Relaxed surfaces of GdB (R-3m)

Miller indices refer to the conventional cell with roughly a = 3.4 Å, c = 20.9 Å. A slab's termination, or an adsorbate's site, needn't be the most stable one. Unless it was free, the lattice is the bulk crystal's, which may come from another functional.

A (0001) slab (4 B and 4 Gd atoms, net moment 32.1 μB), relaxed in r2SCAN+rVV10:
8
Lattice="3.3369 0 0 -1.6684 2.8898 0 0 0 26.3298" pbc="T T F"
Gd 0 0 7.72
B 1.668 0.963 9.579
B 0 1.927 9.576
Gd 0 0 11.476
Gd 0 1.927 14.854
B 0 0 16.753
B 1.668 0.963 16.751
Gd 0 1.927 18.609

A (01-12) slab (8 B and 8 Gd atoms, net moment 62 μB), relaxed in r2SCAN+rVV10:
16
Lattice="3.3369 0 0 0 7.4274 0 0 0 25.564" pbc="T T F"
Gd 0 1.308 7.307
B 1.668 7.391 8.503
Gd 1.668 4.995 9.341
B 0 7.083 9.261
Gd 1.668 1.282 10.593
B 0 6.501 10.964
B 1.668 6.222 11.856
Gd 0 4.15 12.216
Gd 0 0.279 13.348
B 1.668 5.634 13.708
B 0 5.356 14.6
Gd 1.668 3.147 14.971
Gd 1.668 6.862 16.223
B 0 4.773 16.303
B 1.668 4.465 17.061
Gd 0 3.121 18.257

A (0 1 -1 11) slab (14 B and 14 Gd atoms, net moment 110.5 μB), relaxed in r2SCAN+rVV10:
28
Lattice="3.3369 0 0 1.6684 12.7956 0 0 0 26.6074" pbc="T T F"
Gd 3.337 11.343 7.811
B 1.668 0.91 8.695
Gd 3.337 2.747 8.798
B 3.337 0.158 9.045
Gd 1.668 8.747 9.274
B 1.668 11.349 9.906
B 3.337 10.516 10.368
Gd 3.337 6.229 10.903
Gd 1.668 0.413 11.102
B 3.337 8.863 11.387
B 1.668 8.075 11.92
Gd 1.668 3.832 12.548
Gd 1.668 10.703 12.457
B 1.668 6.476 13.028
B 3.337 5.686 13.579
Gd 3.337 8.331 14.06
Gd 3.337 1.459 14.151
B 3.337 4.087 14.687
B 1.668 3.299 15.22
Gd 3.337 11.749 15.505
Gd 1.668 5.933 15.704
B 1.668 1.646 16.24
B 3.337 0.814 16.702
Gd 3.337 3.415 17.334
B 1.668 12.004 17.563
Gd 1.668 9.415 17.809
B 3.337 11.252 17.912
Gd 1.668 0.819 18.796

A (1 0 -1 10) slab (12 B and 12 Gd atoms, net moment 93.9 μB), relaxed in r2SCAN+rVV10:
24
Lattice="3.3369 0 0 0 12.0101 0 0 0 25.3129" pbc="T T F"
Gd 0 0.853 7.803
B 0 10.453 8.527
Gd 1.668 8.602 8.602
B 1.668 11.172 8.931
Gd 1.668 3.356 9.398
B 1.668 0.722 9.893
B 0 1.525 10.396
Gd 0 10.79 10.955
Gd 0 5.768 11.128
B 0 3.102 11.5
B 1.668 3.869 12.074
Gd 1.668 1.235 12.508
Gd 1.668 8.037 12.805
B 1.668 5.402 13.239
B 0 6.169 13.813
Gd 0 3.503 14.185
Gd 0 10.492 14.358
B 0 7.746 14.917
B 1.668 8.549 15.42
Gd 1.668 5.915 15.915
B 1.668 10.109 16.382
Gd 1.668 0.669 16.711
B 0 10.828 16.786
Gd 0 8.418 17.51

A (1 1 -2 12) slab (18 B and 18 Gd atoms, net moment 142.6 μB), relaxed in r2SCAN+rVV10:
36
Lattice="5.7796 0 0 1.9265 9.7976 0 0 0 27.7246" pbc="T T F"
Gd 3.831 5.089 7.829
Gd 0.939 3.47 8.926
B 1.797 5.837 9.21
B 5.868 5.848 9.215
Gd 3.843 7.431 9.975
Gd 3.826 2.378 10.106
B 2.868 4.828 10.269
B 4.802 4.827 10.269
Gd 0.947 1.204 11.365
B 1.914 3.701 11.454
B 5.758 3.696 11.451
Gd 6.726 6.292 11.574
Gd 3.844 0.045 12.57
B 2.884 2.558 12.645
B 4.794 2.564 12.644
Gd 3.837 5.122 12.725
Gd 2.913 8.694 13.762
B 1.931 1.417 13.859
B 5.776 1.407 13.866
Gd 0.94 3.927 13.963
Gd 5.796 7.499 15
B 2.912 0.259 15.081
B 4.822 0.265 15.08
Gd 3.862 2.778 15.154
Gd 2.907 6.329 16.15
B 1.939 8.92 16.27
B 3.875 8.925 16.274
Gd 0.98 1.62 16.36
B 4.831 7.794 17.455
B 6.764 7.793 17.455
Gd 3.88 0.446 17.619
Gd 5.789 5.19 17.75
B 2.056 6.784 18.515
B 3.765 6.773 18.51
Gd 2.914 9.151 18.798
Gd 5.802 7.532 19.896

A (10-17) slab (10 B and 10 Gd atoms, net moment 78 μB), relaxed in r2SCAN+rVV10:
20
Lattice="3.3369 0 0 -1.6684 9.8448 0 0 0 24.5031" pbc="T T F"
Gd 1.668 3.013 7.879
Gd 1.668 8.519 7.926
B 1.668 0.503 8.174
B 0 1.142 8.702
B 0 2.492 9.93
Gd 0 5.178 9.857
Gd 1.668 0.427 10.629
B 1.668 3.194 10.563
B 1.668 4.561 11.909
Gd 1.668 7.209 11.893
Gd 0 2.585 12.61
B 0 5.233 12.594
B 0 6.599 13.941
Gd 0 9.366 13.874
Gd 1.668 4.616 14.646
B 1.668 7.301 14.573
B 1.668 8.651 15.801
B 0 9.291 16.329
Gd 0 1.275 16.577
Gd 0 6.78 16.624

A (01-18) slab (12 B and 12 Gd atoms, net moment 93.5 μB), relaxed in r2SCAN+rVV10:
24
Lattice="3.3369 0 0 0 10.528 0 0 0 26.0201" pbc="T T F"
Gd 0 3.165 7.769
Gd 1.668 7.487 8.147
B 0 5.647 8.278
B 1.668 4.955 8.731
Gd 1.668 0.832 9.607
B 1.668 3.505 9.832
B 0 2.761 10.423
Gd 0 5.52 10.734
Gd 0 9.158 11.587
B 0 1.302 11.691
B 1.668 0.609 12.345
Gd 1.668 3.275 12.455
Gd 1.668 7.06 13.565
B 1.668 9.726 13.675
B 0 9.033 14.329
Gd 0 1.177 14.433
Gd 0 4.815 15.286
B 0 7.575 15.597
B 1.668 6.831 16.188
Gd 1.668 9.503 16.413
B 1.668 5.38 17.289
B 0 4.688 17.742
Gd 1.668 2.848 17.873
Gd 0 7.17 18.251

A (2 1 -3 16) slab (26 B and 26 Gd atoms, net moment 205.7 μB), relaxed in r2SCAN+rVV10:
52
Lattice="8.8285 0 0 3.7836 9.2406 0 0 0 27.0874" pbc="T T F"
Gd 8.883 0.901 7.798
Gd 5.722 2.165 8.564
Gd 6.978 7.383 8.679
B 8.931 9.002 8.772
B 10.545 9.136 8.884
B 1.967 0.245 9.42
Gd 2.524 2.764 9.398
B 3.792 0.482 9.59
Gd 3.79 7.64 9.86
B 7.593 0.909 10.097
Gd 8.249 3.46 10.2
B 0.673 1.104 10.365
B 4.446 1.597 10.916
Gd 5.055 4.195 11.073
Gd 9.481 8.331 11.083
B 6.337 1.829 11.195
B 1.278 2.256 11.736
Gd 6.323 9.057 11.834
Gd 10.732 4.856 11.93
B 3.165 2.504 12.006
B 6.96 2.978 12.555
Gd 8.219 0.547 12.651
Gd 7.56 5.589 12.732
B 8.831 3.21 12.838
B 3.786 3.666 13.408
Gd 5.072 1.291 13.513
Gd 4.387 6.283 13.574
B 5.673 3.908 13.679
B 9.457 4.364 14.25
Gd 1.899 1.985 14.355
Gd 10.069 7.027 14.436
B 2.499 4.596 14.532
B 6.294 5.071 15.081
Gd 7.555 2.718 15.158
Gd 6.92 7.758 15.253
B 8.181 5.319 15.352
B 3.122 5.745 15.892
Gd 4.404 3.379 16.014
Gd 3.762 8.483 16.004
B 5.013 5.977 16.172
B 8.786 6.47 16.722
Gd 10.038 4.114 16.888
B 10.695 6.665 16.991
Gd 9.453 9.174 17.227
B 5.667 7.092 17.497
Gd 6.935 4.81 17.69
B 7.492 7.329 17.667
B 11.527 7.679 18.203
B 4.312 7.812 18.315
Gd 2.482 0.191 18.409
Gd 3.737 5.41 18.524
Gd 9.405 6.673 19.289

A (10-14) slab (10 B and 10 Gd atoms, net moment 78.1 μB), relaxed in r2SCAN+rVV10:
20
Lattice="3.3369 0 0 0 8.1425 0 0 0 26.411" pbc="T T F"
Gd 1.668 2.455 7.53
B 0 4.187 8.177
Gd 0 6.724 8.397
B 1.668 4.696 8.822
B 1.668 5.723 10.324
Gd 0 3.523 10.537
Gd 1.668 0.188 10.938
B 0 6.243 11.114
B 0 7.226 12.789
Gd 1.668 5.147 12.904
Gd 0 1.628 13.507
B 1.668 7.692 13.622
B 1.668 0.532 15.297
Gd 0 6.587 15.473
Gd 1.668 3.252 15.874
B 0 1.052 16.087
B 0 2.079 17.589
Gd 1.668 0.051 18.014
B 1.668 2.588 18.234
Gd 0 4.32 18.881

A (01-15) slab (10 B and 10 Gd atoms, net moment 77.6 μB), relaxed in r2SCAN+rVV10:
20
Lattice="3.3369 0 0 1.6684 8.6401 0 0 0 25.7772" pbc="T T F"
Gd 3.337 5.16 7.513
B 1.668 3.417 8.113
Gd 1.668 0.866 8.216
B 3.337 2.862 8.726
B 3.337 1.735 10.16
Gd 1.668 3.905 10.528
Gd 1.668 7.715 10.563
B 1.668 1.155 10.911
B 1.668 0.038 12.49
Gd 3.337 2.129 12.777
Gd 3.337 6.072 13
B 1.668 8.162 13.287
B 1.668 7.045 14.866
Gd 1.668 0.485 15.214
Gd 1.668 4.296 15.25
B 3.337 6.466 15.618
B 3.337 5.339 17.052
Gd 1.668 7.335 17.562
B 1.668 4.783 17.664
Gd 3.337 3.041 18.264

A (1 2 -3 17) slab (26 B and 26 Gd atoms, net moment 205.8 μB), relaxed in r2SCAN+rVV10:
52
Lattice="8.8285 0 0 3.153 9.4743 0 0 0 26.9437" pbc="T T F"
Gd 5.687 6.001 7.833
Gd 2.515 4.722 8.543
B 10.788 7.121 8.849
Gd 8.828 8.716 8.789
B 3.573 6.959 8.954
Gd 8.146 4.078 9.353
B 7.606 6.594 9.472
B 9.435 6.356 9.644
Gd 5.645 8.421 9.981
Gd 5.044 3.347 10.121
B 4.402 5.899 10.125
B 6.311 5.694 10.389
B 10.079 5.182 10.912
Gd 1.868 2.603 10.998
B 3.151 4.947 11.193
Gd 11.341 7.671 11.184
B 6.922 4.472 11.714
Gd 7.554 1.859 11.803
Gd 8.183 6.928 11.898
B 8.8 4.236 11.978
B 3.789 3.731 12.514
Gd 4.433 1.102 12.587
Gd 5.036 6.153 12.678
B 5.665 3.507 12.784
B 9.444 3.013 13.346
Gd 1.293 0.414 13.425
Gd 1.86 5.374 13.518
B 2.537 2.775 13.598
B 6.316 2.281 14.159
Gd 10.098 9.109 14.266
B 8.192 2.057 14.43
Gd 7.548 4.686 14.357
B 3.181 1.552 14.966
Gd 6.952 8.334 15.045
Gd 4.428 3.929 15.141
B 5.059 1.316 15.229
B 8.83 0.841 15.751
Gd 3.793 7.591 15.76
Gd 1.285 3.185 15.946
B 1.902 0.606 16.032
B 5.67 0.094 16.555
Gd 6.938 2.441 16.823
B 10.733 9.363 16.819
Gd 9.49 6.841 16.963
B 5.7 8.906 17.3
B 7.529 8.668 17.471
Gd 3.835 1.71 17.591
B 11.561 8.303 17.99
B 4.347 8.141 18.094
Gd 6.307 6.546 18.155
Gd 0.638 1.065 18.4
Gd 9.448 9.261 19.111

A (21-31) slab (20 B and 20 Gd atoms, net moment 157 μB), relaxed in r2SCAN+rVV10:
40
Lattice="7.4274 0 0 -2.2487 8.5373 0 0 0 26.097" pbc="T T F"
Gd 5.567 5.504 7.205
Gd 1.335 0.32 8.283
B 6.261 3.532 8.429
B 6.704 1.935 8.614
Gd 3.346 8.042 8.596
B 5.535 6.642 9.311
Gd 1.005 3.558 9.537
B 6.042 4.854 9.594
Gd 4.611 2.51 9.919
B 7.066 1.196 10.207
B 5.331 7.917 10.55
Gd 0.266 6.638 10.64
Gd 3.989 5.632 11.011
B -1.07 4.284 11.26
B -0.55 2.445 11.613
Gd 1.785 1.127 11.75
Gd 5.54 0.149 12.103
B -1.779 7.36 12.338
B -1.26 5.554 12.689
Gd 1.05 4.199 12.877
Gd 4.878 3.231 13.22
B -0.239 1.876 13.408
B 0.28 0.07 13.759
Gd 0.388 7.282 13.994
Gd 4.143 6.304 14.347
B -0.949 4.985 14.484
B -0.429 3.147 14.837
Gd 1.939 1.799 15.086
Gd 5.662 0.792 15.456
B -1.652 8.05 15.547
B -1.138 6.234 15.89
Gd 1.318 4.921 16.178
B -0.114 2.576 16.503
Gd 4.923 3.873 16.56
B 0.394 0.788 16.786
B -0.776 5.495 17.483
Gd 0.334 7.926 17.501
B -0.333 3.898 17.668
Gd 4.593 7.111 17.814
Gd 0.362 1.926 18.892

A (2 1 -3 13) slab (24 B and 24 Gd atoms, net moment 189.6 μB), relaxed in r2SCAN+rVV10:
48
Lattice="8.8285 0 0 -1.8918 8.5939 0 0 0 26.5766" pbc="T T F"
Gd 0.072 1.055 7.737
Gd 1.303 6.824 8.284
Gd 5.713 2.206 8.631
B 3.257 8.389 8.58
B 4.869 8.522 8.712
B 1.965 0.199 9.287
B 3.796 0.417 9.486
Gd 2.528 2.707 9.502
Gd 6.944 6.926 9.538
B 7.595 0.787 10.023
B 0.674 0.965 10.31
Gd -0.588 3.331 10.385
Gd 3.808 7.478 10.814
B 4.443 1.38 10.918
B 6.332 1.591 11.21
Gd 5.056 3.93 11.337
Gd 0.647 8.116 11.64
B 1.28 1.974 11.784
B 3.158 2.185 12.09
Gd 1.889 4.564 12.214
Gd 8.218 0.188 12.538
B 6.953 2.602 12.684
B 0.002 2.812 12.978
Gd 7.543 5.187 13.102
Gd 5.069 0.828 13.475
B 3.782 3.203 13.598
B 5.659 3.413 13.892
Gd 4.394 5.827 14.039
Gd 1.894 1.451 14.362
B 0.625 3.831 14.486
B 2.503 4.041 14.793
Gd 1.245 6.493 14.936
Gd 7.557 2.085 15.239
B 6.28 4.424 15.367
B -0.659 4.636 15.659
Gd 6.913 7.131 15.762
Gd 4.372 2.685 16.192
B 3.109 5.05 16.267
B 5.017 5.228 16.553
Gd 3.776 7.684 17.039
Gd 1.255 3.308 17.074
B -0.012 5.599 17.09
B 1.818 5.816 17.29
Gd 6.899 3.81 17.945
B 5.851 6.087 17.865
B -1.365 6.221 17.996
Gd 0.589 7.785 18.292
Gd 3.712 4.96 18.839

A (13-47) slab (28 B and 28 Gd atoms, net moment 218.5 μB), relaxed in r2SCAN+rVV10:
56
Lattice="7.4274 0 0 0.7496 12.0078 0 0 0 26.0607" pbc="T T F"
Gd 2.002 11.893 7.339
Gd 1.16 3.263 7.952
Gd 6.101 6.512 8.142
B 7.955 10.12 8.257
B 7.684 8.552 8.571
B 7.323 1.334 8.826
Gd 1.867 6.41 9.05
Gd 5.595 9.879 9.042
B 7.756 11.585 9.215
B 7.285 4.627 9.532
Gd 4.926 1.111 9.663
B 7.022 2.769 9.931
B 7.222 7.889 10.141
Gd 1.997 9.611 10.166
Gd 4.91 4.32 10.495
B 6.993 6.035 10.628
Gd 1.269 0.843 10.827
B 7.203 11.14 10.895
Gd 4.89 7.54 11.329
B 6.949 9.295 11.406
B 6.481 2.368 11.605
Gd 1.203 4.114 11.599
B 6.209 0.538 12.118
Gd 4.879 10.826 12.154
B 6.447 5.62 12.39
Gd 1.1 7.356 12.387
Gd 4.142 2.059 12.868
B 6.207 3.8 12.877
B 6.399 8.859 13.184
Gd 1.037 10.6 13.193
Gd 4.079 5.302 13.674
B 6.159 7.039 13.67
B 5.648 0.112 13.943
Gd 0.3 1.833 13.907
Gd 3.975 8.544 14.462
B 6.125 10.291 14.456
B 5.657 3.364 14.655
Gd 7.716 5.119 14.732
B 5.403 1.518 15.166
Gd 3.909 11.815 15.234
B 5.613 6.624 15.433
Gd 7.696 8.338 15.566
Gd 3.181 3.047 15.895
B 5.384 4.77 15.92
B 5.584 9.89 16.129
Gd 7.68 11.548 16.398
B 5.321 8.032 16.529
B 4.85 1.074 16.846
Gd 7.011 2.779 17.019
Gd 3.312 6.248 17.011
B 5.283 11.324 17.235
B 4.922 4.107 17.489
B 4.651 2.538 17.804
Gd 6.505 6.147 17.919
Gd 4.019 9.396 18.109
Gd 3.177 0.766 18.721

A (12-35) slab (20 B and 20 Gd atoms, net moment 156.8 μB), relaxed in r2SCAN+rVV10:
40
Lattice="7.4274 0 0 0.7496 8.7966 0 0 0 25.2614" pbc="T T F"
Gd 0.376 0.663 7.357
Gd 5.331 3.923 7.773
B 7.192 7.523 8.164
B 6.925 5.927 8.356
Gd 1.095 3.736 8.632
Gd 4.845 7.2 8.942
B 6.514 1.943 9.007
B 6.239 0.105 9.262
B 6.469 5.131 9.87
Gd 4.135 1.552 9.954
Gd 1.235 6.857 10.02
B 6.231 3.246 10.209
B 6.45 8.308 10.898
Gd 0.449 1.236 11.002
Gd 4.135 4.68 11.036
B 6.205 6.42 11.25
B 5.692 2.675 11.933
Gd 7.786 4.402 12.064
Gd 4.129 7.878 12.13
B 5.446 0.819 12.272
B 5.66 5.829 12.99
Gd 7.728 7.567 13.132
Gd 3.321 2.246 13.198
B 5.415 3.973 13.328
B 4.902 0.228 14.011
Gd 6.971 1.969 14.226
Gd 3.231 5.413 14.26
B 5.407 7.137 14.364
B 4.876 3.402 15.053
Gd 3.194 8.588 15.241
Gd 6.972 5.096 15.308
B 4.638 1.518 15.391
B 4.868 6.544 15.999
B 4.593 4.705 16.254
Gd 7.011 8.245 16.32
Gd 2.585 2.912 16.629
B 4.182 0.721 16.905
B 4.665 7.922 17.098
Gd 5.776 2.726 17.488
Gd 3.304 5.985 17.904

A (1 2 -3 14) slab (24 B and 24 Gd atoms, net moment 188.7 μB), relaxed in r2SCAN+rVV10:
48
Lattice="8.8285 0 0 0 8.7997 0 0 0 26.4711" pbc="T T F"
Gd 0.027 7.792 7.771
Gd 3.166 1.839 8.516
Gd 5.652 6.591 8.597
B 5.12 0.213 8.679
B 6.726 0.046 8.792
B 1.934 8.567 9.343
Gd 2.479 6.032 9.446
B 3.759 8.34 9.536
Gd 8.799 1.62 9.694
B 7.561 7.933 10.062
Gd 8.205 5.409 10.332
B 0.646 7.754 10.343
B 4.405 7.284 10.916
Gd 5.672 0.98 10.951
Gd 5.03 4.711 11.22
B 6.302 7.08 11.215
Gd 2.511 0.33 11.73
B 1.262 6.663 11.777
Gd 1.897 4.047 12.081
B 3.134 6.446 12.06
Gd 8.19 8.423 12.583
B 6.933 6.002 12.654
B 0.002 5.807 12.942
Gd 7.598 3.43 12.982
B 3.782 5.351 13.529
Gd 5.014 7.728 13.489
B 5.679 5.156 13.817
Gd 4.422 2.735 13.888
B 0.65 4.712 14.412
Gd 1.886 7.11 14.39
Gd 1.273 2.028 14.741
B 2.522 4.495 14.694
B 6.31 4.078 15.256
Gd 7.582 6.447 15.251
Gd 6.94 1.378 15.52
B 8.207 3.873 15.556
B 3.138 3.403 16.128
Gd 4.407 5.748 16.139
B 5.051 3.224 16.409
Gd 3.813 0.737 16.777
B 0.024 2.817 16.935
Gd 1.305 5.125 17.025
B 1.85 2.59 17.128
B 5.887 2.312 17.679
B 7.492 2.145 17.792
Gd 6.96 4.567 17.874
Gd 0.617 0.518 17.955
Gd 3.757 3.365 18.7

A (11-29) slab (16 B and 16 Gd atoms, net moment 126.4 μB), relaxed in r2SCAN+rVV10:
32
Lattice="5.7796 0 0 -0.9633 8.7468 0 0 0 27.1189" pbc="T T F"
Gd 0.935 7.83 7.748
B 3.943 0.045 9.009
B 5.648 0.031 9.008
Gd 3.818 6.391 9.06
Gd 1.92 1.721 9.541
B -0.025 7.956 10.206
B 1.909 7.955 10.207
Gd 0.942 5.512 10.407
Gd 4.796 0.845 11.277
B 2.873 7.005 11.537
B 4.799 7.015 11.539
Gd 3.839 4.515 11.793
Gd 0.947 8.59 12.602
B -0.007 6.042 12.88
B 1.914 6.051 12.875
Gd 0.98 3.537 13.121
Gd 3.837 7.581 13.997
B 2.902 5.068 14.244
B 4.823 5.077 14.239
Gd 3.87 2.529 14.517
Gd 0.978 6.604 15.326
B 0.017 4.104 15.58
B 1.943 4.114 15.582
Gd 0.984 1.527 15.842
Gd 3.875 5.607 16.712
B 2.907 3.163 16.912
B 4.842 3.163 16.913
Gd 3.859 0.651 17.578
B 0.131 2.34 18.111
B 1.836 2.327 18.109
Gd 0.998 4.727 18.059
Gd 3.881 3.289 19.371
